Relaxed crystal structures

Bi3SbS6 (P21/m), relaxed in HSE06:
{"group": "P2_1/m", "cell": {"a": 11.834, "b": 3.971, "c": 12.078, "beta": 107.21}, "sites": [["Bi", "2e", 0.0475, 0.25, 0.341], ["Bi", "2e", 0.4277, 0.25, 0.8529], ["Bi", "2e", 0.6506, 0.25, 0.5611], ["Sb", "2e", 0.8162, 0.25, 0.0284], ["S", "2e", 0.046, 0.25, 0.8851], ["S", "2e", 0.2378, 0.25, 0.2784], ["S", "2e", 0.3944, 0.25, 0.0601], ["S", "2e", 0.4391, 0.25, 0.6078], ["S", "2e", 0.745, 0.25, 0.2006], ["S", "2e", 0.8765, 0.25, 0.5117]]}

Bi3SbS6 (P21/m), relaxed in HSE06:
{"group": "P2_1/m", "cell": {"a": 11.768, "b": 3.95, "c": 11.186, "beta": 89.24}, "sites": [["Bi", "2e", 0.5141, 0.25, 0.1731], ["Sb", "2e", 0.6461, 0.75, 0.4567], ["S", "2e", 0.6186, 0.75, 0.0592], ["S", "2e", 0.6993, 0.25, 0.3099], ["S", "2e", 0.4536, 0.75, 0.3767], ["Bi", "2e", 0.028, 0.25, 0.3303], ["Bi", "2e", 0.1515, 0.75, 0.0299], ["S", "2e", 0.1255, 0.75, 0.4458], ["S", "2e", 0.2102, 0.25, 0.1864], ["S", "2e", 0.9536, 0.75, 0.1293]]}

Bi2SeS2 (R-3m), relaxed in HSE06:
{"group": "R-3m", "cell": {"a": 4.068, "c": 31.328}, "sites": [["Bi", "6c", 0, 0, 0.3964], ["Se", "3a", 0, 0, 0], ["S", "6c", 0, 0, 0.2261]]}

Bi2SeS2 (Pnma), relaxed in HSE06:
{"group": "Pnma", "cell": {"a": 12.303, "b": 4.021, "c": 11.331}, "sites": [["Bi", "4c", 0.5279, 0.25, 0.1781], ["Bi", "4c", 0.6448, 0.75, 0.4691], ["Se", "4c", 0.6289, 0.75, 0.0525], ["S", "4c", 0.7003, 0.25, 0.3168], ["S", "4c", 0.4556, 0.75, 0.3726]]}

Bi3AsTe6 (R3m), relaxed in HSE06:
{"group": "R3m", "cell": {"a": 4.299, "c": 64.369}, "sites": [["Bi", "3a", 0, 0, 0], ["Bi", "3a", 0, 0, 0.1079], ["Bi", "3a", 0, 0, 0.506], ["As", "3a", 0, 0, 0.6069], ["Te", "3a", 0, 0, 0.1997], ["Te", "3a", 0, 0, 0.3007], ["Te", "3a", 0, 0, 0.4142], ["Te", "3a", 0, 0, 0.694], ["Te", "3a", 0, 0, 0.8069], ["Te", "3a", 0, 0, 0.9179]]}
